Relaxed structures from a DFT study of Ta(CH2) adsorbed on Si-terminated TaSi2(10-12)

They can include metastable forms and reference structures, such as a clean host or a free molecule. Learned potentials proposed many of the starting structures, and made any amorphous part.

A slab (CH2Si60Ta28), relaxed in rev-vdW-DF2 with the first 45 atoms held:
91
Lattice="14.3049 0 0 -4.6427 10.6756 0 0 0 22.5" pbc="T T F"
Si 10.787 1.638 6
Si 6.519 2.264 6.038
Si -0.298 5.197 6
Si 9.74 5.822 6.038
Si 2.923 8.755 6
Si -1.344 9.381 6.038
Si 13.721 0.529 6.488
Si 2.636 4.087 6.488
Si 5.857 7.646 6.488
Ta 8.317 0.564 6.88
Si 4.068 1.101 6.86
Ta 11.538 4.123 6.88
Si 7.289 4.66 6.86
Ta 0.454 7.681 6.88
Si 10.509 8.218 6.86
Ta 0.257 3.004 7.31
Ta 3.478 6.563 7.31
Ta 6.698 10.121 7.31
Ta 1.67 0.107 7.74
Ta 4.891 3.665 7.74
Ta 8.112 7.224 7.74
Si 9.069 3.049 7.759
Si -2.015 6.607 7.759
Si 1.205 10.166 7.759
Si 12.182 1.921 8.132
Si 1.098 5.48 8.132
Si 4.319 9.038 8.132
Si 6.761 2.045 8.581
Si 2.493 2.671 8.62
Si 9.981 5.604 8.581
Si 5.714 6.229 8.62
Si -1.103 9.162 8.581
Si 8.935 9.788 8.62
Si 9.695 0.936 9.069
Si -1.389 4.494 9.069
Si 1.831 8.053 9.069
Si 0.042 1.508 9.442
Si 3.263 5.067 9.442
Si 6.483 8.625 9.442
Ta 4.291 0.971 9.461
Ta 7.512 4.53 9.461
Ta 10.733 8.088 9.461
Ta 10.536 3.411 9.891
Ta -0.548 6.97 9.891
Ta 2.672 10.528 9.891
Ta 11.948 0.536 10.327
Si 5.044 3.441 10.316
Ta 0.869 4.048 10.283
Si 8.259 6.996 10.315
Ta 4.08 7.634 10.315
Si -2.816 10.559 10.31
Si 8.186 2.323 10.704
Si 11.377 5.877 10.7
Si 0.316 9.447 10.711
Si 2.711 2.452 11.238
Si 12.774 3.067 11.184
Si 1.701 6.658 11.196
Si 4.913 10.212 11.181
Si 5.919 6.015 11.258
Si 9.133 9.571 11.255
Si 5.645 1.36 11.722
Si 8.888 4.913 11.716
Si -2.203 8.477 11.712
Ta 0.296 1.403 12.012
Ta 3.498 4.97 12.039
Si -0.733 5.437 11.961
Ta 6.727 8.53 12.032
Si 10.4 1.92 12.235
Si 2.522 9.038 12.217
Ta 3.318 0.234 12.387
Ta 6.562 3.788 12.385
Ta 9.768 7.347 12.401
Ta 7.907 0.918 12.847
Ta 0.034 8.002 12.842
Si 1.054 3.839 12.923
Ta 11.213 4.506 12.868
Si 12.219 0.306 12.964
Si 4.352 7.397 12.953
Si 4.121 2.684 13.231
Si 7.372 6.236 13.233
Si -3.717 9.797 13.226
Si 8.889 3.313 13.625
Si 1.691 6.172 13.633
Si 4.903 9.774 13.586
Si 0.989 10.421 13.624
Si -2.346 6.921 13.736
Si 12.887 2.627 13.769
Ta -0.662 5.136 14.476
C -0.812 3.214 15.486
H 0.107 2.717 15.838
H 12.673 3.136 16.222

A slab (CH2Si60Ta28), relaxed in rev-vdW-DF2 with the first 45 atoms held:
91
Lattice="14.3049 0 0 -4.6427 10.6756 0 0 0 22.5" pbc="T T F"
Si 10.787 1.638 6
Si 6.519 2.264 6.038
Si -0.298 5.197 6
Si 9.74 5.822 6.038
Si 2.923 8.755 6
Si -1.344 9.381 6.038
Si 13.721 0.529 6.488
Si 2.636 4.087 6.488
Si 5.857 7.646 6.488
Ta 8.317 0.564 6.88
Si 4.068 1.101 6.86
Ta 11.538 4.123 6.88
Si 7.289 4.66 6.86
Ta 0.454 7.681 6.88
Si 10.509 8.218 6.86
Ta 0.257 3.004 7.31
Ta 3.478 6.563 7.31
Ta 6.698 10.121 7.31
Ta 1.67 0.107 7.74
Ta 4.891 3.665 7.74
Ta 8.112 7.224 7.74
Si 9.069 3.049 7.759
Si -2.015 6.607 7.759
Si 1.205 10.166 7.759
Si 12.182 1.921 8.132
Si 1.098 5.48 8.132
Si 4.319 9.038 8.132
Si 6.761 2.045 8.581
Si 2.493 2.671 8.62
Si 9.981 5.604 8.581
Si 5.714 6.229 8.62
Si -1.103 9.162 8.581
Si 8.935 9.788 8.62
Si 9.695 0.936 9.069
Si -1.389 4.494 9.069
Si 1.831 8.053 9.069
Si 0.042 1.508 9.442
Si 3.263 5.067 9.442
Si 6.483 8.625 9.442
Ta 4.291 0.971 9.461
Ta 7.512 4.53 9.461
Ta 10.733 8.088 9.461
Ta 10.536 3.411 9.891
Ta -0.548 6.97 9.891
Ta 2.672 10.528 9.891
Ta 11.947 0.485 10.304
Si 5.033 3.429 10.306
Ta 0.856 4.074 10.313
Si 8.265 7.006 10.31
Si -2.822 10.554 10.312
Ta 4.088 7.638 10.356
Si 8.155 2.311 10.718
Si 11.395 5.895 10.711
Si 0.301 9.446 10.702
Si 5.974 5.993 11.15
Si 2.697 2.449 11.243
Si 12.793 3.093 11.178
Si 1.702 6.662 11.203
Si 9.155 9.569 11.236
Si 4.913 10.215 11.194
Si 5.668 1.361 11.731
Si 8.888 4.923 11.682
Si -2.223 8.477 11.728
Ta 0.282 1.404 12.031
Si 10.358 1.872 11.951
Ta 3.499 4.961 12.027
Ta 6.74 8.522 12.017
Si -0.696 5.483 12.202
Si 2.497 9.039 12.188
Ta 3.33 0.231 12.382
Ta 6.515 3.805 12.399
Ta 9.751 7.351 12.391
Ta 11.121 4.433 12.835
Ta 8 0.967 12.934
Ta 0.036 8.035 12.859
Si 12.192 0.325 12.999
Si 1.111 3.818 12.955
Si 4.671 7.058 13.062
Si 4.127 2.669 13.235
Si 7.316 6.243 13.246
Si -3.757 9.792 13.243
Si 4.601 9.351 13.473
Si 12.867 2.674 13.623
Si 1.601 6.149 13.595
Si -2.235 6.86 13.619
Si 0.991 10.435 13.613
Si 8.7 3.488 13.715
Ta 10.451 1.864 14.388
C 4.57 10.674 14.851
H 5.575 10.452 15.299
H 3.817 10.564 15.644

A slab (CH2Si60Ta28), relaxed in rev-vdW-DF2 with the first 45 atoms held:
91
Lattice="14.3049 0 0 -4.6427 10.6756 0 0 0 22.5" pbc="T T F"
Si 10.787 1.638 6
Si 6.519 2.264 6.038
Si -0.298 5.197 6
Si 9.74 5.822 6.038
Si 2.923 8.755 6
Si -1.344 9.381 6.038
Si 13.721 0.529 6.488
Si 2.636 4.087 6.488
Si 5.857 7.646 6.488
Ta 8.317 0.564 6.88
Si 4.068 1.101 6.86
Ta 11.538 4.123 6.88
Si 7.289 4.66 6.86
Ta 0.454 7.681 6.88
Si 10.509 8.218 6.86
Ta 0.257 3.004 7.31
Ta 3.478 6.563 7.31
Ta 6.698 10.121 7.31
Ta 1.67 0.107 7.74
Ta 4.891 3.665 7.74
Ta 8.112 7.224 7.74
Si 9.069 3.049 7.759
Si -2.015 6.607 7.759
Si 1.205 10.166 7.759
Si 12.182 1.921 8.132
Si 1.098 5.48 8.132
Si 4.319 9.038 8.132
Si 6.761 2.045 8.581
Si 2.493 2.671 8.62
Si 9.981 5.604 8.581
Si 5.714 6.229 8.62
Si -1.103 9.162 8.581
Si 8.935 9.788 8.62
Si 9.695 0.936 9.069
Si -1.389 4.494 9.069
Si 1.831 8.053 9.069
Si 0.042 1.508 9.442
Si 3.263 5.067 9.442
Si 6.483 8.625 9.442
Ta 4.291 0.971 9.461
Ta 7.512 4.53 9.461
Ta 10.733 8.088 9.461
Ta 10.536 3.411 9.891
Ta -0.548 6.97 9.891
Ta 2.672 10.528 9.891
Ta 11.949 0.5 10.302
Si 5.052 3.446 10.315
Ta 0.866 4.072 10.294
Si 8.265 7.012 10.301
Ta 4.077 7.627 10.291
Si -2.803 10.566 10.317
Si 8.177 2.327 10.698
Si 11.426 5.853 10.668
Si 0.317 9.441 10.698
Si 12.776 3.054 11.154
Si 1.697 6.631 11.162
Si 4.894 10.226 11.176
Si 2.694 2.447 11.267
Si 5.92 6.053 11.341
Si 9.172 9.6 11.279
Si 5.652 1.368 11.718
Si 8.857 4.916 11.731
Si -2.187 8.466 11.705
Ta 3.51 4.961 12.033
Ta 6.719 8.556 11.962
Ta 0.278 1.386 12.063
Si 10.361 1.943 12.232
Si -0.658 5.474 12.197
Si 2.529 9.048 12.184
Ta 9.818 7.316 12.336
Ta 3.336 0.214 12.401
Ta 6.537 3.791 12.4
Ta 7.912 0.914 12.838
Ta 11.133 4.478 12.836
Ta 0.058 8.026 12.842
Si 1.137 3.829 12.934
Si 4.322 7.391 12.928
Si 12.177 0.387 12.954
Si 4.145 2.654 13.251
Si -3.569 9.779 13.349
Si 7.458 6.366 13.418
Si 12.939 2.854 13.579
Si 8.849 3.336 13.646
Si 1.698 6.217 13.572
Si -2.188 6.84 13.61
Si 4.902 9.721 13.593
Si 1.016 10.425 13.619
Ta 8.373 8.847 14.096
C 7.499 7.196 15.176
H 6.478 7.284 15.585
H 8.162 6.652 15.871

A slab (CH2Si60Ta28), relaxed in rev-vdW-DF2 with the first 45 atoms held:
91
Lattice="14.3049 0 0 -4.6427 10.6756 0 0 0 22.5" pbc="T T F"
Si 10.787 1.638 6
Si 6.519 2.264 6.038
Si -0.298 5.197 6
Si 9.74 5.822 6.038
Si 2.923 8.755 6
Si -1.344 9.381 6.038
Si 13.721 0.529 6.488
Si 2.636 4.087 6.488
Si 5.857 7.646 6.488
Ta 8.317 0.564 6.88
Si 4.068 1.101 6.86
Ta 11.538 4.123 6.88
Si 7.289 4.66 6.86
Ta 0.454 7.681 6.88
Si 10.509 8.218 6.86
Ta 0.257 3.004 7.31
Ta 3.478 6.563 7.31
Ta 6.698 10.121 7.31
Ta 1.67 0.107 7.74
Ta 4.891 3.665 7.74
Ta 8.112 7.224 7.74
Si 9.069 3.049 7.759
Si -2.015 6.607 7.759
Si 1.205 10.166 7.759
Si 12.182 1.921 8.132
Si 1.098 5.48 8.132
Si 4.319 9.038 8.132
Si 6.761 2.045 8.581
Si 2.493 2.671 8.62
Si 9.981 5.604 8.581
Si 5.714 6.229 8.62
Si -1.103 9.162 8.581
Si 8.935 9.788 8.62
Si 9.695 0.936 9.069
Si -1.389 4.494 9.069
Si 1.831 8.053 9.069
Si 0.042 1.508 9.442
Si 3.263 5.067 9.442
Si 6.483 8.625 9.442
Ta 4.291 0.971 9.461
Ta 7.512 4.53 9.461
Ta 10.733 8.088 9.461
Ta 10.536 3.411 9.891
Ta -0.548 6.97 9.891
Ta 2.672 10.528 9.891
Ta 11.936 0.511 10.307
Si 5.049 3.451 10.322
Si 8.273 6.999 10.309
Si -2.82 10.555 10.324
Ta 0.887 4.106 10.425
Ta 4.079 7.629 10.408
Si 8.175 2.323 10.712
Si 11.358 5.882 10.69
Si 0.262 9.44 10.709
Si 2.758 2.404 11.145
Si 6.008 5.996 11.13
Si 12.794 3.093 11.198
Si 1.677 6.619 11.19
Si 9.167 9.582 11.241
Si 4.918 10.215 11.214
Si 5.673 1.375 11.656
Si 8.877 4.892 11.683
Si -2.246 8.49 11.707
Ta 0.278 1.373 12.028
Ta 3.51 4.937 12.022
Ta 6.783 8.54 12.013
Si 2.43 9.292 12.007
Si -0.848 5.494 12.117
Si 10.39 1.903 12.232
Ta 3.352 0.228 12.415
Ta 6.521 3.812 12.411
Ta 9.739 7.345 12.39
Ta 11.103 4.468 12.848
Ta 7.885 0.933 12.866
Ta -0.011 8.018 12.88
Si 12.237 0.224 12.954
Si 5.046 6.94 13.178
Si 4.164 2.657 13.299
Si 1.695 3.154 13.27
Si 7.415 6.209 13.311
Si -3.733 9.753 13.276
Si 1.144 5.379 13.502
Ta 2.583 7.435 13.549
Si 4.68 9.416 13.526
Si 12.712 2.586 13.57
Si 8.848 3.318 13.624
Si -2.278 6.871 13.634
Si 0.937 10.456 13.884
C 1.113 8.757 14.816
H 2.123 8.792 15.308
H 0.386 8.514 15.604
